Relaxed surfaces of BaTa2O6 (Pmma)

Miller indices refer to the conventional cell with roughly a = 10.4 Å, b = 3.9 Å, c = 6.2 Å. A slab's termination, or an adsorbate's site, needn't be the most stable one. Unless it was free, the lattice is the bulk crystal's, which may come from another functional.

A (100) slab (2 Ba, 12 O and 4 Ta atoms), relaxed in r2SCAN with the first 7 atoms held:
18
Lattice="3.9215 0 0 0 6.1939 0 0 0 24.7832" pbc="T T F"
O 0 5.559 10.166
O 0 2.093 11.65
Ba 1.961 4.245 11.65
O 0 5.559 13.133
O 1.961 1.366 13.414
Ta 0 1.333 13.472
O 0 3.097 14.267
O 0 0.667 7.961
O 1.961 4.818 7.96
Ta 0 5.021 8.359
O 0 3.213 9.096
Ta 0 1.476 9.758
O 1.961 1.367 9.943
O 1.961 4.794 15.061
Ta 0 4.898 15.167
O 0 0.657 15.452
Ba 1.961 2.341 16.289
O 0 4.026 16.819

A (100) slab (4 Ba, 24 O and 8 Ta atoms), relaxed in r2SCAN with the first 16 atoms held:
36
Lattice="6.1939 0 0 0 7.8429 0 0 0 26.2668" pbc="T T F"
Ta 4.861 0 11.311
Ta 4.861 3.921 11.311
O 4.828 1.961 11.369
O 4.828 5.882 11.369
O 0.635 0 11.65
O 0.635 3.921 11.65
O 4.101 0 13.133
Ba 1.949 1.961 13.133
O 4.101 3.921 13.133
Ba 1.949 5.882 13.133
O 0.635 0 14.617
O 0.635 3.921 14.617
O 4.828 1.961 14.898
O 4.828 5.882 14.898
Ta 4.861 0 14.955
Ta 4.861 3.921 14.955
O 2.096 7.726 7.77
Ba 4.088 6.045 8.39
O 1.542 5.581 9.102
O 1.465 2.078 9.291
Ta 1.415 0.152 9.395
O 5.543 3.973 9.448
O 5.674 7.744 9.375
Ta 1.27 3.907 9.834
O 3.089 7.697 10.403
O 3.059 3.953 10.591
O 3.059 0.032 15.676
O 3.089 3.776 15.864
Ta 1.27 7.828 16.433
O 5.543 0.051 16.819
O 5.674 3.822 16.892
Ta 1.415 4.074 16.872
O 1.465 5.999 16.976
O 1.542 1.66 17.165
Ba 4.088 2.123 17.876
O 2.096 3.804 18.497

A (001) slab (8 Ba, 48 O and 16 Ta atoms), relaxed in r2SCAN with the first 28 atoms held:
72
Lattice="7.8429 0 0 0 10.4668 0 0 0 28.1878" pbc="T T F"
Ta 0 6.028 12.329
Ta 3.921 6.028 12.329
Ta 0 9.672 12.329
Ta 3.921 9.672 12.329
O 1.961 6.086 12.363
O 5.882 6.086 12.363
O 1.961 9.614 12.363
O 5.882 9.614 12.363
Ba 1.961 2.617 12.946
Ba 5.882 2.617 12.946
O 0 7.85 13.09
O 3.921 7.85 13.09
O 0 0 14.094
O 3.921 0 14.094
O 0 5.233 14.094
O 3.921 5.233 14.094
O 0 2.617 15.098
O 3.921 2.617 15.098
Ba 1.961 7.85 15.242
Ba 5.882 7.85 15.242
O 1.961 0.853 15.825
O 5.882 0.853 15.825
O 1.961 4.381 15.825
O 5.882 4.381 15.825
Ta 0 0.795 15.858
Ta 3.921 0.795 15.858
Ta 0 4.439 15.858
Ta 3.921 4.439 15.858
O 0 5.809 7.963
O 3.921 9.891 7.963
O 3.921 2.498 9.125
O 0 2.736 9.125
Ba 1.961 7.85 9.295
Ba 5.882 7.85 9.295
Ta 3.921 0.508 9.39
O 1.844 0.558 9.352
O 5.999 0.558 9.352
Ta 0 4.726 9.39
O 2.078 4.675 9.352
O 5.765 4.675 9.352
Ta 0 0.973 9.755
Ta 3.921 4.261 9.755
O 3.921 6.315 10.382
O 0 6.512 10.416
O 3.921 9.188 10.416
O 0 9.385 10.382
O 3.921 1.017 11.535
O 0 4.216 11.535
O 0 1.228 11.626
O 3.921 4.005 11.626
O 0 6.462 16.562
O 3.921 9.238 16.562
O 3.921 6.251 16.653
O 0 9.449 16.653
O 3.921 1.082 17.806
O 0 1.279 17.772
O 3.921 3.954 17.772
O 0 4.152 17.806
Ta 0 6.206 18.433
Ta 3.921 9.494 18.433
Ta 3.921 5.741 18.797
O 1.844 5.791 18.836
O 5.999 5.791 18.836
O 2.078 9.909 18.836
O 5.765 9.909 18.836
Ta 0 9.959 18.797
Ba 1.961 2.617 18.893
Ba 5.882 2.617 18.893
O 3.921 7.731 19.063
O 0 7.969 19.063
O 0 0.575 20.224
O 3.921 4.658 20.224

A (201) slab (6 Ba, 36 O and 12 Ta atoms), relaxed in r2SCAN with the first 22 atoms held:
54
Lattice="3.9215 0 0 0 16.2176 0 0 0 28.6118" pbc="T T F"
O 0 8.246 11.898
O 0 14.284 12.09
Ba 1.961 6.285 12.183
O 0 1.107 12.717
Ta 0 9.967 12.909
O 1.961 9.955 12.974
O 0 3.719 13.44
O 0 11.828 13.44
O 1.961 13.701 13.906
Ta 0 13.689 13.972
O 0 6.331 14.164
Ba 1.961 1.153 14.698
O 0 9.372 14.791
O 0 15.41 14.983
O 1.961 4.491 15.209
Ta 0 4.554 15.186
Ta 0 7.616 15.692
O 1.961 7.678 15.669
O 0 12.978 15.895
O 0 2.798 16.087
Ba 1.961 11.016 16.18
O 0 5.838 16.714
O 0 3.785 7.993
Ba 1.961 2.178 8.642
O 1.961 5.426 8.999
Ta 0 5.3 9.067
O 0 7.294 9.092
O 0 14.734 9.439
O 1.961 9.094 9.777
O 0 1.53 10.111
Ta 0 8.901 10.1
O 0 4.766 10.838
O 0 10.688 10.89
Ta 0 15.834 10.861
O 1.961 15.95 11.015
Ba 1.961 12.813 11.106
O 1.961 2.935 11.487
Ta 0 2.723 11.831
O 1.961 14.824 16.853
Ta 0 14.7 17.116
O 0 8.478 17.328
O 1.961 2.136 17.673
Ta 0 2.158 17.92
O 0 0.237 17.957
O 0 10.963 18.053
O 0 13.665 18.641
Ba 1.961 5.537 18.893
O 0 3.521 19.135
O 1.961 8.863 19.081
Ta 0 8.783 19.283
Ta 0 11.898 19.614
O 0 7.038 19.855
O 1.961 12.169 19.931
O 0 10.229 20.582
